Relaxed point defects in Ba3Te2O9 (R-3c)

Each is one defect in a periodic cell, named by the atoms that it adds and removes. Nearby atoms may have rearranged, and its site needn't be the most stable one. Unless it was free, the lattice is the bulk crystal's, which may come from another functional.

K in place of one Ba atom (Ba11KO36Te8, charge +1), loosely relaxed in r2SCAN:
56
Lattice="-5.0913 -8.8184 0 -10.1826 0 0 0 -5.8789 -9.531" pbc="T T T"
Te -5.108 -8.95 -9.504
O -5.983 -10.394 -8.75
O -6.018 -7.541 -8.722
O -3.469 -8.98 -8.648
O -10.899 -10.486 -8.252
Ba -3.416 -6.129 -8.289
O -6.053 -13.278 -8.182
Ba -13.691 -11.802 -8.247
Ba -8.446 -8.725 -8.211
O -8.62 -5.899 -8.241
O -11.014 -13.001 -8.056
O -11.098 -7.359 -8.117
O -8.805 -11.966 -7.897
Te -10.25 -5.871 -7.365
Te -10.358 -11.624 -6.725
K -6.852 -5.961 -6.082
O -12.034 -11.521 -5.981
O -9.435 -10.205 -5.974
Ba -6.791 -11.674 -5.91
O -4.32 -10.222 -5.921
O -6.781 -8.79 -5.887
O -4.206 -7.328 -5.895
O -9.507 -7.096 -5.9
O -1.489 -5.82 -5.862
O -9.496 -4.572 -5.949
Ba -11.918 -8.742 -5.829
O -4.651 -4.235 -5.378
Te -5.099 -8.749 -5.094
Te -10.14 -5.808 -4.465
O -5.471 -4.242 -4.159
O -5.764 -10.051 -3.653
Ba -8.448 -8.683 -3.672
Ba -8.431 -2.926 -3.697
O -13.777 -8.794 -3.637
O -5.777 -7.543 -3.601
O -10.974 -7.247 -3.609
O -8.469 -5.814 -3.647
O -10.951 -4.355 -3.621
O -10.918 -10.19 -3.545
O -3.197 -2.698 -3.538
Ba -3.239 -5.943 -3.448
Te -4.887 -2.783 -2.814
Te -5.056 -8.856 -2.189
O -6.454 -3.132 -1.632
O -4.268 -4.209 -1.522
O -6.733 -8.901 -1.374
O -9.283 -1.496 -1.406
O -4.245 -7.406 -1.342
O -4.35 -1.689 -1.267
Ba -11.918 -8.791 -1.216
Ba -6.877 -6.095 -1.202
Ba -1.517 -2.986 -1.188
O -11.824 -5.951 -0.914
O -9.36 -7.456 -0.787
O -9.202 -4.604 -0.792
Te -10.191 -5.977 -0.038

K in place of one Ba atom (Ba11KO36Te8, charge +3), loosely relaxed in r2SCAN:
56
Lattice="-5.0913 -8.8184 0 -10.1826 0 0 0 -5.8789 -9.531" pbc="T T T"
Te -5.1 -8.92 -9.284
O -5.958 -10.334 -8.454
O -3.446 -8.939 -8.454
O -5.963 -7.462 -8.547
O -8.614 -5.919 -8.369
O -10.921 -13.033 -8.26
Ba -13.613 -11.845 -8.268
O -10.905 -10.534 -8.307
O -11.091 -7.375 -8.251
O -6.028 -13.289 -8.21
O -8.742 -11.824 -8.232
Ba -8.443 -8.782 -8.24
Ba -3.479 -6.01 -8.194
Te -10.227 -5.92 -7.456
Te -10.232 -11.768 -6.825
K -6.79 -5.929 -6.168
Ba -6.857 -11.765 -5.95
O -11.906 -11.722 -6.041
O -9.373 -10.304 -6.048
Ba -11.859 -8.883 -5.986
O -9.488 -7.179 -6.041
O -1.459 -5.916 -5.961
O -9.469 -4.672 -6.038
O -4.244 -4.352 -5.963
O -4.25 -10.386 -5.796
O -6.769 -8.721 -5.823
O -4.229 -7.361 -5.84
Te -5.054 -8.865 -5.184
Te -10.133 -5.926 -4.578
O -10.921 -4.436 -3.75
O -5.839 -4.41 -3.834
O -10.993 -7.362 -3.742
O -8.482 -5.968 -3.741
O -5.93 -9.757 -3.619
Ba -8.583 -8.795 -3.609
O -3.82 -8.59 -3.604
Ba -8.408 -3.144 -3.639
O -11.004 -10.408 -3.478
Ba -3.114 -5.832 -3.477
O -5.784 -5.676 -3.419
O -3.318 -2.927 -3.429
Te -4.956 -2.889 -2.583
Te -5.027 -8.925 -2.046
O -6.743 -8.818 -1.376
O -4.305 -7.379 -1.355
O -9.262 -1.601 -1.44
O -4.331 -4.261 -1.266
O -6.495 -3.089 -1.317
O -4.338 -1.71 -1.168
Ba -11.859 -8.807 -1.127
O -9.38 -7.422 -0.962
O -11.859 -5.904 -1.02
O -9.289 -4.512 -0.977
Ba -1.608 -3 -1.045
Ba -6.873 -6.058 -0.901
Te -10.195 -5.936 -0.189

K in place of one Ba atom (Ba11KO36Te8, charge +2, atomic moments summing to 0.9 μB), loosely relaxed in r2SCAN:
56
Lattice="-5.0913 -8.8184 0 -10.1826 0 0 0 -5.8789 -9.531" pbc="T T T"
Te -5.097 -8.917 -9.248
O -5.953 -7.46 -8.508
O -5.951 -10.336 -8.426
O -3.438 -8.952 -8.432
O -8.609 -5.923 -8.401
O -10.927 -13.043 -8.269
O -8.743 -11.814 -8.264
O -10.909 -10.538 -8.297
O -11.076 -7.386 -8.282
O -6.027 -13.301 -8.241
Ba -13.589 -11.859 -8.233
Ba -8.459 -8.805 -8.239
Ba -3.473 -5.978 -8.174
Te -10.221 -5.928 -7.486
Te -10.206 -11.799 -6.81
K -6.799 -5.925 -6.187
O -9.486 -7.189 -6.06
O -9.459 -4.676 -6.065
Ba -6.858 -11.807 -5.975
O -11.884 -11.725 -6.025
O -9.355 -10.313 -6.05
Ba -11.831 -8.891 -6.004
O -1.452 -5.914 -5.991
O -4.225 -4.381 -5.981
O -4.218 -7.382 -5.855
O -4.245 -10.403 -5.788
O -6.767 -8.724 -5.828
Te -5.05 -8.875 -5.193
Te -10.124 -5.914 -4.603
O -10.997 -7.346 -3.762
O -8.474 -5.962 -3.766
O -10.915 -4.428 -3.772
O -5.917 -4.414 -3.776
O -5.934 -9.754 -3.626
Ba -8.6 -8.778 -3.635
O -3.829 -8.586 -3.61
Ba -8.423 -3.159 -3.622
Ba -3.091 -5.831 -3.485
O -11.01 -10.393 -3.442
O -5.796 -5.68 -3.407
O -3.342 -2.941 -3.418
Te -4.968 -2.878 -2.548
Te -5.035 -8.912 -2.054
O -6.755 -8.794 -1.4
O -4.317 -7.359 -1.378
O -9.271 -1.586 -1.445
O -6.497 -3.069 -1.277
O -4.338 -4.255 -1.248
Ba -11.856 -8.787 -1.079
O -4.326 -1.708 -1.136
O -9.384 -7.407 -0.978
O -11.864 -5.904 -1.008
O -9.32 -4.485 -0.998
Ba -1.601 -3.008 -1.032
Ba -6.879 -6.053 -0.878
Te -10.186 -5.92 -0.185

K in place of one Ba atom (Ba23KO72Te16, charge -1), loosely relaxed in r2SCAN:
112
Lattice="0 11.7579 4.7655 10.1826 -5.8789 4.7655 10.1826 5.8789 -4.7655" pbc="T T T"
O 11.809 5.897 -3.479
O 9.332 4.408 -3.432
O 9.292 7.32 -3.437
Te 10.162 5.876 -2.63
Ba 8.437 2.878 -1.177
O 10.865 4.614 -1.187
O 8.695 5.879 -1.192
K 13.607 5.88 -1.19
O 10.862 7.146 -1.195
Ba 8.437 8.883 -1.202
O 16.095 1.469 -1.058
O 13.587 2.895 -1.078
O 16.177 4.349 -1.081
O 11.001 10.301 -1.059
O 5.895 1.467 -1.028
O 3.4 2.954 -1.03
O 5.934 4.38 -1.046
O 8.501 11.79 -1.048
O 11.04 13.209 -1.049
Te 15.261 2.948 -0.277
Te 5.082 2.94 -0.222
Te 10.182 11.764 -0.246
Te 10.162 5.883 0.247
O 9.33 7.35 1.049
O 9.294 4.439 1.055
O 11.809 5.863 1.097
Ba 16.939 5.949 1.116
Ba 11.945 8.731 1.129
Ba 16.99 -0.048 1.204
O 4.359 1.69 1.218
O 14.542 1.676 1.183
Ba 1.641 2.917 1.233
O 6.537 2.945 1.205
O 16.72 2.936 1.182
Ba 11.824 2.963 1.156
O 4.358 4.203 1.204
O 14.539 4.189 1.17
Ba 6.808 5.927 1.184
O 9.457 10.5 1.189
Ba 6.721 11.758 1.194
O 11.635 11.758 1.194
O 9.456 13.017 1.199
O 9.353 -1.465 1.331
Ba 6.755 -0.071 1.275
O 11.854 0.018 1.328
O 9.314 1.447 1.328
O 4.26 7.356 1.299
O 6.765 8.846 1.298
O 4.221 10.267 1.31
Ba 11.945 14.783 1.261
O 14.463 7.378 1.368
O 16.962 8.861 1.361
O 14.427 10.28 1.36
Te 10.173 0.004 2.131
Te 5.085 8.82 2.103
Te 15.283 8.836 2.169
Te 15.264 2.94 2.609
Te 10.182 11.752 2.634
Te 5.078 2.933 2.664
O 16.118 1.501 3.432
O 13.583 2.926 3.419
O 5.91 4.412 3.446
O 16.077 4.413 3.416
O 11.041 10.307 3.436
O 8.501 11.727 3.436
O 11 13.216 3.447
O 5.997 1.532 3.468
O 3.405 2.985 3.466
O 5.82 7.553 3.538
O 3.64 8.809 3.546
O 5.821 10.066 3.544
Ba 8.459 -3.001 3.593
O 10.9 -1.255 3.577
O 8.72 0.001 3.576
Ba 13.63 0.001 3.576
O 10.899 1.256 3.576
Ba 8.458 3.003 3.561
Ba 3.359 5.837 3.562
Ba 13.541 5.83 3.561
O 16.004 7.572 3.609
Ba 8.551 8.823 3.555
O 13.824 8.829 3.607
Ba 18.734 8.817 3.599
O 16.002 10.085 3.616
Ba 3.356 11.809 3.593
Ba 13.542 11.802 3.593
O 11.003 4.415 3.713
O 8.501 5.905 3.71
O 11.039 7.331 3.717
Te 10.181 5.883 4.513
Te 10.173 -0.002 5.021
Te 5.1 8.801 4.984
Te 15.268 8.817 5.05
O 9.315 -1.445 5.825
O 11.854 -0.018 5.824
O 9.352 1.467 5.821
O 4.244 7.358 5.794
O 14.405 7.371 5.843
O 6.778 8.776 5.792
O 4.279 10.26 5.786
O 16.948 8.791 5.855
O 14.443 10.281 5.854
Ba 11.902 2.884 5.951
O 9.455 4.625 5.956
Ba 6.727 5.879 5.958
O 11.63 5.879 5.958
O 9.454 7.135 5.959
Ba 11.901 8.873 5.965
Te 10.181 5.877 7.403
O 11.039 4.428 8.198
O 8.5 5.855 8.205
O 11.002 7.344 8.202
